Relaxed crystal structures

Nb3Ga2 (P4/mbm), relaxed in PBE:
{"group": "P4/mbm", "cell": {"a": 6.943, "c": 3.519}, "sites": [["Nb", "2a", 0, 0, 0], ["Nb", "4h", 0.1752, 0.6752, 0.5], ["Ga", "4g", 0.3739, 0.8739, 0]]}

NbNi4Ga3 (Im-3m), relaxed in PBE:
{"group": "Im-3m", "cell": {"a": 5.942}, "sites": [["Nb", "2a", 0, 0, 0], ["Ga", "6b", 0, 0.5, 0.5], ["Ni", "8c", 0.25, 0.25, 0.25]]}

NbNi4Ga3 (P4/mmm), relaxed in PBE:
{"group": "P4/mmm", "cell": {"a": 4.216, "c": 5.87}, "sites": [["Nb", "1a", 0, 0, 0], ["Ga", "1c", 0.5, 0.5, 0], ["Ga", "1b", 0, 0, 0.5], ["Ga", "1d", 0.5, 0.5, 0.5], ["Ni", "4i", 0, 0.5, 0.2518]]}

Nb5Ga13 (Cmmm), relaxed in PBE:
{"group": "Cmmm", "cell": {"a": 40.722, "b": 3.798, "c": 3.789}, "sites": [["Nb", "2a", 0, 0, 0], ["Ga", "2c", 0.5, 0, 0.5], ["Ga", "4g", 0.4454, 0, 0], ["Ga", "4h", 0.0548, 0, 0.5], ["Nb", "4h", 0.392, 0, 0.5], ["Ga", "4g", 0.1116, 0, 0], ["Ga", "4g", 0.3352, 0, 0], ["Ga", "4h", 0.1643, 0, 0.5], ["Nb", "4g", 0.2162, 0, 0], ["Ga", "4h", 0.2719, 0, 0.5]]}

NbGa4 (Cmcm), relaxed in PBE:
{"group": "Cmcm", "cell": {"a": 3.838, "b": 22.816, "c": 3.828}, "sites": [["Nb", "4c", 0, 0.6533, 0.25], ["Ga", "4c", 0, 0.25, 0.25], ["Ga", "4c", 0, 0.8488, 0.25], ["Ga", "4c", 0, 0.4431, 0.25], ["Ga", "4c", 0, 0.0506, 0.25]]}

NbGa4 (P4/nmm), relaxed in PBE:
{"group": "P4/nmm", "origin": 2, "cell": {"a": 3.858, "c": 11.226}, "sites": [["Nb", "2c", 0.25, 0.25, 0.196], ["Ga", "2a", 0.75, 0.25, 0], ["Ga", "2c", 0.25, 0.25, 0.7997], ["Ga", "4f", 0.75, 0.25, 0.3871]]}

NbGa5 (P4/mmm), relaxed in PBE:
{"group": "P4/mmm", "cell": {"a": 3.894, "c": 6.876}, "sites": [["Nb", "1a", 0, 0, 0], ["Ga", "1c", 0.5, 0.5, 0], ["Ga", "4i", 0, 0.5, 0.3139]]}

NbGa5 (I4/mmm), relaxed in PBE:
{"group": "I4/mmm", "cell": {"a": 3.889, "c": 13.654}, "sites": [["Nb", "2a", 0, 0, 0], ["Ga", "2b", 0, 0, 0.5], ["Ga", "8g", 0, 0.5, 0.1568]]}

Nb5Ga4 (P63/mcm), relaxed in PBE:
{"group": "P6_3/mcm", "cell": {"a": 8, "c": 5.457}, "sites": [["Nb", "4d", "1/3", "2/3", 0], ["Nb", "6g", 0.2807, 0, 0.25], ["Ga", "6g", 0.616, 0, 0.25], ["Ga", "2b", 0, 0, 0]]}

Zr4NbGa3 (I4/mcm), relaxed in PBE:
{"group": "I4/mcm", "cell": {"a": 10.809, "c": 5.31}, "sites": [["Nb", "4b", 0, 0.5, 0.25], ["Zr", "16k", 0.0806, 0.2202, 0], ["Ga", "4a", 0, 0, 0.25], ["Ga", "8h", 0.1589, 0.6589, 0]]}

Sc2Zr2NbGa3 (I4/m), relaxed in PBE:
{"group": "I4/m", "cell": {"a": 10.797, "c": 5.326}, "sites": [["Nb", "4d", 0, 0.5, 0.25], ["Zr", "8h", 0.0807, 0.2222, 0], ["Sc", "8h", 0.721, 0.5789, 0], ["Ga", "4e", 0, 0, 0.2463], ["Ga", "8h", 0.1601, 0.6595, 0]]}

TbZr3NbGa3 (C2/m), relaxed in PBE:
{"group": "I2/m", "cell": {"a": 10.979, "b": 5.357, "c": 11.004, "beta": 90.38}, "sites": [["Nb", "4h", 0.5, 0.25, 0], ["Tb", "4i", 0.0846, 0, 0.2256], ["Zr", "4i", 0.7805, 0, 0.0819], ["Zr", "4i", 0.7208, 0, 0.5744], ["Zr", "4i", 0.4148, 0, 0.72], ["Ga", "4g", 0, 0.2543, 0], ["Ga", "4i", 0.1604, 0, 0.6569], ["Ga", "4i", 0.3435, 0, 0.1542]]}
